Relaxed structures: Im-3m K(110) on P63mc AlN(11-20)

4 cells of K(110) on 3 of AlN(11-20), with [001] along [1-100]; the film is strained by +1.3% and −0.6% in the plane and −0.8% along its normal. The learned potential PET-MAD placed the film on the substrate, for up to three pairs of terminations. DFT then relaxed up to 6 Å on each side of the interface, with the rest of the substrate held and the rest of the film rigid, and the same atoms of each slab alone.

The interface (Al72K16N72), relaxed in r2SCAN+rVV10:
160
Lattice="0 5.3721 0 -14.9154 0 0 0 0 44.8" pbc="T T F"
N -11.808 0.896 7.066
N -6.837 0.896 7.066
N -1.865 0.896 7.066
N -14.293 4.478 7.067
N -9.321 4.478 7.067
N -4.349 4.478 7.067
Al -10.046 0.734 7.237
Al -5.074 0.734 7.237
Al -0.102 0.734 7.237
Al -12.53 4.64 7.234
Al -7.559 4.64 7.234
Al -2.587 4.64 7.234
Al -12.428 1.804 8.549
Al -7.456 1.804 8.549
Al -2.484 1.804 8.549
Al -9.943 3.568 8.548
Al -4.971 3.568 8.548
Al 0.001 3.568 8.548
N -14.324 1.79 8.586
N -9.353 1.79 8.586
N -4.381 1.79 8.586
N -11.838 3.582 8.585
N -6.867 3.582 8.585
N -1.895 3.582 8.585
N -11.853 0.905 10.142
N -6.881 0.905 10.142
N -1.909 0.905 10.142
N -14.338 4.468 10.141
N -9.366 4.468 10.141
N -4.395 4.468 10.141
Al -9.953 0.891 10.161
Al -4.981 0.891 10.161
Al -0.009 0.891 10.161
Al -12.438 4.482 10.16
Al -7.466 4.482 10.16
Al -2.494 4.482 10.16
N -14.333 1.79 11.694
Al -12.438 1.794 11.696
N -9.361 1.79 11.694
Al -7.466 1.794 11.696
N -4.39 1.79 11.694
Al -2.494 1.794 11.696
N -11.848 3.582 11.693
Al -9.952 3.579 11.696
N -6.876 3.582 11.693
Al -4.98 3.579 11.696
N -1.904 3.582 11.693
Al -0.009 3.579 11.696
N -11.849 0.895 13.243
Al -9.952 0.895 13.243
N -6.878 0.895 13.243
Al -4.98 0.895 13.243
N -1.906 0.895 13.243
Al -0.008 0.895 13.243
N -14.335 4.477 13.243
Al -12.438 4.477 13.243
N -9.364 4.477 13.243
Al -7.466 4.477 13.243
N -4.392 4.477 13.243
Al -2.494 4.477 13.243
N -14.335 1.791 14.793
Al -12.438 1.791 14.793
N -9.364 1.791 14.793
Al -7.466 1.791 14.793
N -4.392 1.791 14.793
Al -2.494 1.791 14.793
N -11.849 3.581 14.793
Al -9.952 3.581 14.793
N -6.878 3.581 14.793
Al -4.98 3.581 14.793
N -1.906 3.581 14.793
Al -0.008 3.581 14.793
N -11.849 0.895 16.344
Al -9.952 0.895 16.344
N -6.878 0.895 16.344
Al -4.98 0.895 16.344
N -1.906 0.895 16.344
Al -0.008 0.895 16.344
N -14.335 4.477 16.344
Al -12.438 4.477 16.344
N -9.364 4.477 16.344
Al -7.466 4.477 16.344
N -4.392 4.477 16.344
Al -2.494 4.477 16.344
N -14.335 1.791 17.895
Al -12.438 1.791 17.895
N -9.364 1.791 17.895
Al -7.466 1.791 17.895
N -4.392 1.791 17.895
Al -2.494 1.791 17.895
N -11.849 3.581 17.895
Al -9.952 3.581 17.895
N -6.878 3.581 17.895
Al -4.98 3.581 17.895
N -1.906 3.581 17.895
Al -0.008 3.581 17.895
N -11.847 0.887 19.446
Al -9.95 0.89 19.448
N -6.877 0.899 19.448
N -1.901 0.899 19.443
Al -0.003 0.893 19.449
N -14.335 4.473 19.449
N -9.358 4.473 19.444
Al -7.46 4.479 19.449
N -4.39 4.485 19.447
Al -2.493 4.482 19.448
Al -4.98 0.903 19.454
Al -12.438 4.469 19.453
N -14.333 1.776 21.004
Al -12.434 1.776 20.996
N -9.364 1.769 21.006
Al -7.462 1.8 20.994
N -4.388 1.802 21.003
Al -2.492 1.81 20.972
N -11.846 3.57 21.003
Al -9.95 3.562 20.972
N -6.875 3.596 21.003
Al -4.976 3.596 20.997
N -1.907 3.604 21.006
Al -0.005 3.572 20.995
N -1.89 0.921 22.543
N -9.348 4.451 22.543
Al -14.909 0.879 22.585
N -11.832 0.857 22.557
Al -9.934 0.855 22.593
N -6.857 0.906 22.553
Al -4.968 0.924 22.602
Al -12.426 4.449 22.602
N -14.315 4.467 22.554
Al -7.451 4.493 22.585
N -4.375 4.515 22.558
Al -2.477 4.517 22.594
Al -2.581 2.007 23.871
Al -10.038 3.367 23.873
Al -12.516 1.835 23.983
Al -7.504 1.921 23.981
Al -5.057 3.541 23.99
Al -0.045 3.454 23.987
N -9.297 1.748 24.095
N -14.316 1.76 24.106
N -4.353 1.86 24.104
N -11.81 3.513 24.103
N -6.859 3.613 24.105
N -1.839 3.624 24.095
K -0.505 0.57 26.447
K -7.957 4.802 26.448
K -4.574 1.767 26.898
K -12.037 3.6 26.899
K -8.656 2.51 30.306
K -1.197 2.867 30.307
K -12.418 0.21 30.617
K -4.963 5.164 30.617
K -8.576 0.002 34.264
K -1.118 0.002 34.264
K -12.305 2.688 34.264
K -4.847 2.688 34.264
K -12.303 0.001 37.979
K -4.846 0.001 37.979
K -8.575 2.687 37.979
K -1.117 2.687 37.979

The strained slab of Im-3m K(110) alone (K16), relaxed in r2SCAN+rVV10:
16
Lattice="0 5.3721 0 -14.9154 0 0 0 0 25.6" pbc="T T F"
K -8.347 0.005 7.244
K -4.615 2.69 7.247
K -0.898 0.005 7.255
K -12.089 2.691 7.255
K -12.458 0.002 10.953
K -4.984 0.002 10.957
K -8.717 2.691 10.954
K -1.269 2.689 10.953
K -8.715 0.001 14.642
K -1.258 0.001 14.642
K -12.444 2.687 14.642
K -4.987 2.687 14.642
K -12.443 0 18.356
K -4.985 0 18.356
K -8.714 2.686 18.356
K -1.257 2.686 18.356
